Relaxed structures: CdInSbSe

Films of CdInSbSe with (11-20) faces were cut to different thicknesses. Each has the bulk's composition, and bare surfaces. Indices refer to the conventional cell of the ordered crystal (R3m). The in-plane lattice was held at the bulk's, and all atoms relaxed.

The (11-20) surface of CdInSbSe (R3m), 6.7 Å film, relaxed in HSE06:
12
Lattice="7.7464 -0.0114 0 -2.6222 7.3699 0 0 0 17.4763" pbc="T T F"
Sb 1.373 4.503 6.121
Se 6.257 0.955 6.483
In 1.36 7.159 6.899
Cd -1.119 3.571 6.96
Cd 7.43 0.05 8.738
Sb 2.312 1.074 8.738
In 2.366 3.926 8.738
Se 4.957 4.691 8.738
Cd -1.119 3.571 10.517
In 1.36 7.159 10.578
Se 6.257 0.955 10.993
Sb 1.373 4.503 11.355

The (11-20) surface of CdInSbSe (R3m), 6.7 Å film, relaxed in PBEsol:
12
Lattice="7.6873 -0.0123 0 -2.6031 7.3162 0 0 0 17.4763" pbc="T T F"
Sb 1.37 4.456 6.125
Se 6.216 0.945 6.488
In 1.335 7.1 6.93
Cd -1.081 3.527 7.018
Cd 7.336 0.061 8.738
Sb 2.255 1.082 8.738
In 2.347 3.927 8.738
Se 4.932 4.677 8.738
Cd -1.081 3.527 10.458
In 1.335 7.1 10.546
Se 6.216 0.945 10.988
Sb 1.37 4.456 11.352

The (11-20) surface of CdInSbSe (R3m), 6.7 Å film, relaxed in r2SCAN:
12
Lattice="7.7377 -0.0155 0 -2.6232 7.3726 0 0 0 17.4763" pbc="T T F"
Sb 1.373 4.498 6.115
Se 6.247 0.954 6.482
In 1.348 7.155 6.9
Cd -1.104 3.567 6.984
Cd 7.409 0.053 8.738
Sb 2.298 1.075 8.738
In 2.36 3.931 8.738
Se 4.951 4.699 8.738
Cd -1.104 3.567 10.492
In 1.348 7.155 10.576
Se 6.247 0.954 10.994
Sb 1.373 4.498 11.361

The (11-20) surface of CdInSbSe (R3m), 9.0 Å film, relaxed in HSE06:
16
Lattice="7.7464 -0.0114 0 -2.6222 7.3699 0 0 0 19.7145" pbc="T T F"
Sb 1.317 4.534 5.988
Se 6.281 0.947 6.525
In 1.423 7.099 7.042
Cd -1.072 3.56 7.062
In 2.453 3.797 8.465
Cd 7.54 0.015 8.664
Se 4.965 4.658 8.78
Sb 2.42 1.007 8.886
Sb 1.109 4.691 10.828
Se 6.276 0.974 10.935
Cd 6.229 3.7 11.05
In 3.764 0.112 11.249
In 2.734 3.414 12.673
Cd -2.383 7.245 12.652
Se 4.97 4.632 13.189
Sb 2.628 0.849 13.726

The (11-20) surface of CdInSbSe (R3m), 9.0 Å film, relaxed in PBEsol:
16
Lattice="7.6873 -0.0123 0 -2.6031 7.3162 0 0 0 19.7145" pbc="T T F"
Sb 1.297 4.498 5.98
Se 6.244 0.939 6.555
Cd -1.035 3.521 7.124
In 1.407 7.033 7.098
In 2.435 3.777 8.447
Cd 7.466 0.018 8.69
Se 4.934 4.637 8.788
Sb 2.381 1.004 8.923
Sb 1.08 4.662 10.791
Se 6.236 0.979 10.927
Cd 6.164 3.676 11.025
In 3.736 0.118 11.267
In 2.709 3.375 12.616
Cd -2.336 7.179 12.591
Se 4.942 4.597 13.16
Sb 2.599 0.84 13.734

The (11-20) surface of CdInSbSe (R3m), 9.0 Å film, relaxed in r2SCAN:
16
Lattice="7.7377 -0.0155 0 -2.6232 7.3726 0 0 0 19.7145" pbc="T T F"
Sb 1.313 4.529 5.978
Se 6.275 0.947 6.529
In 1.417 7.093 7.046
Cd -1.057 3.558 7.086
In 2.445 3.797 8.461
Cd 7.525 0.016 8.672
Se 4.956 4.664 8.781
Sb 2.411 1.004 8.887
Sb 1.1 4.691 10.827
Se 6.268 0.977 10.933
Cd 6.213 3.702 11.042
In 3.756 0.111 11.254
Cd -2.368 7.244 12.629
In 2.728 3.406 12.669
Se 4.964 4.633 13.185
Sb 2.625 0.843 13.737

The (11-20) surface of CdInSbSe (R3m), 11.2 Å film, relaxed in HSE06:
20
Lattice="7.7464 -0.0114 0 -2.6222 7.3699 0 0 0 21.9527" pbc="T T F"
Sb 1.382 4.478 6.04
Se 6.315 0.928 6.533
In 1.443 7.086 6.945
Cd -1.04 3.54 7.057
In 2.473 3.811 8.568
Cd 7.518 0.008 8.727
Sb 2.394 1.005 8.718
Se 5.002 4.653 8.783
In 3.764 0.059 10.976
Se 6.272 0.952 10.976
Cd 6.282 3.699 10.976
Sb 1.208 4.624 10.976
Cd 7.518 0.008 13.226
Sb 2.394 1.005 13.234
Se 5.002 4.653 13.169
In 2.473 3.811 13.385
Cd -1.04 3.54 14.895
In 1.443 7.086 15.007
Se 6.315 0.928 15.42
Sb 1.382 4.478 15.913

The (11-20) surface of CdInSbSe (R3m), 11.2 Å film, relaxed in PBEsol:
20
Lattice="7.6873 -0.0123 0 -2.6031 7.3162 0 0 0 21.9527" pbc="T T F"
Sb 1.373 4.43 6.054
Se 6.278 0.921 6.566
In 1.426 7.021 6.993
Cd -1.002 3.499 7.135
In 2.459 3.797 8.578
Sb 2.348 1.003 8.734
Cd 7.438 0.012 8.755
Se 4.979 4.634 8.809
In 3.723 0.06 10.976
Se 6.225 0.955 10.976
Cd 6.231 3.669 10.976
Sb 1.191 4.584 10.976
Se 4.979 4.634 13.143
Cd 7.438 0.012 13.198
Sb 2.348 1.003 13.218
In 2.459 3.797 13.374
Cd -1.002 3.499 14.818
In 1.426 7.021 14.96
Se 6.278 0.921 15.387
Sb 1.373 4.43 15.898

The (11-20) surface of CdInSbSe (R3m), 11.2 Å film, relaxed in r2SCAN:
20
Lattice="7.7377 -0.0155 0 -2.6232 7.3726 0 0 0 21.9527" pbc="T T F"
Sb 1.382 4.472 6.032
Se 6.308 0.928 6.538
In 1.435 7.079 6.947
Cd -1.023 3.536 7.083
In 2.469 3.814 8.565
Cd 7.501 0.008 8.735
Sb 2.382 1.004 8.714
Se 4.998 4.658 8.789
In 3.748 0.056 10.976
Se 6.259 0.954 10.976
Cd 6.274 3.695 10.976
Sb 1.203 4.622 10.976
Cd 7.501 0.008 13.217
Sb 2.382 1.004 13.239
Se 4.998 4.658 13.164
In 2.469 3.814 13.388
Cd -1.023 3.536 14.869
In 1.435 7.079 15.006
Se 6.308 0.928 15.415
Sb 1.382 4.472 15.921

The (11-20) surface of CdInSbSe (R3m), 13.4 Å film, relaxed in HSE06:
24
Lattice="7.7464 -0.0114 0 -2.6222 7.3699 0 0 0 24.1909" pbc="T T F"
Sb 1.365 4.49 5.975
Se 6.325 0.92 6.556
In 1.453 7.069 6.978
Cd -1.025 3.539 7.066
In 2.499 3.782 8.466
Cd 7.555 -0.008 8.724
Sb 2.43 0.991 8.782
Se 5.008 4.637 8.795
Sb 1.183 4.628 10.83
Se 6.304 0.947 10.987
Cd 6.277 3.69 11.03
In 3.8 0.05 11.062
In 2.489 3.735 13.129
Cd 7.588 0.005 13.161
Se 4.993 4.632 13.204
Sb 2.494 0.943 13.361
Se 6.319 0.952 15.396
Sb 1.119 4.676 15.409
Cd 6.244 3.677 15.467
In 3.81 0.097 15.725
Cd -2.337 7.224 17.125
In 2.764 3.384 17.213
Se 5.014 4.605 17.635
Sb 2.676 0.805 18.216

The (11-20) surface of CdInSbSe (R3m), 13.4 Å film, relaxed in PBEsol:
24
Lattice="7.6873 -0.0123 0 -2.6031 7.3162 0 0 0 24.1909" pbc="T T F"
Sb 1.345 4.452 5.984
Se 6.286 0.914 6.608
In 1.435 7.002 7.047
Cd -0.988 3.503 7.152
In 2.487 3.762 8.46
Cd 7.48 -0.005 8.767
Sb 2.39 0.99 8.828
Se 4.981 4.616 8.831
Sb 1.162 4.588 10.811
Se 6.266 0.947 11.005
Cd 6.226 3.657 11.036
In 3.77 0.048 11.089
In 2.468 3.706 13.101
Cd 7.527 -0.001 13.155
Se 4.965 4.605 13.186
Sb 2.464 0.93 13.38
Se 6.283 0.958 15.36
Cd 6.179 3.653 15.424
Sb 1.088 4.648 15.362
In 3.788 0.104 15.731
Cd -2.289 7.161 17.039
In 2.737 3.344 17.143
Se 4.984 4.572 17.583
Sb 2.646 0.794 18.207

The (11-20) surface of CdInSbSe (R3m), 13.4 Å film, relaxed in r2SCAN:
24
Lattice="7.7377 -0.0155 0 -2.6232 7.3726 0 0 0 24.1909" pbc="T T F"
Sb 1.362 4.486 5.962
Se 6.318 0.92 6.565
In 1.446 7.062 6.983
Cd -1.008 3.538 7.093
In 2.496 3.782 8.455
Cd 7.54 -0.008 8.736
Sb 2.421 0.991 8.783
Se 5.003 4.641 8.802
Sb 1.175 4.626 10.822
Se 6.296 0.948 10.992
Cd 6.268 3.686 11.03
In 3.79 0.046 11.066
In 2.479 3.733 13.125
Cd 7.579 0 13.16
Se 4.985 4.635 13.199
Sb 2.487 0.94 13.369
Se 6.314 0.955 15.389
Sb 1.109 4.677 15.408
Cd 6.228 3.678 15.455
In 3.807 0.096 15.736
Cd -2.32 7.224 17.098
In 2.758 3.375 17.208
Se 5.007 4.606 17.626
Sb 2.673 0.8 18.228
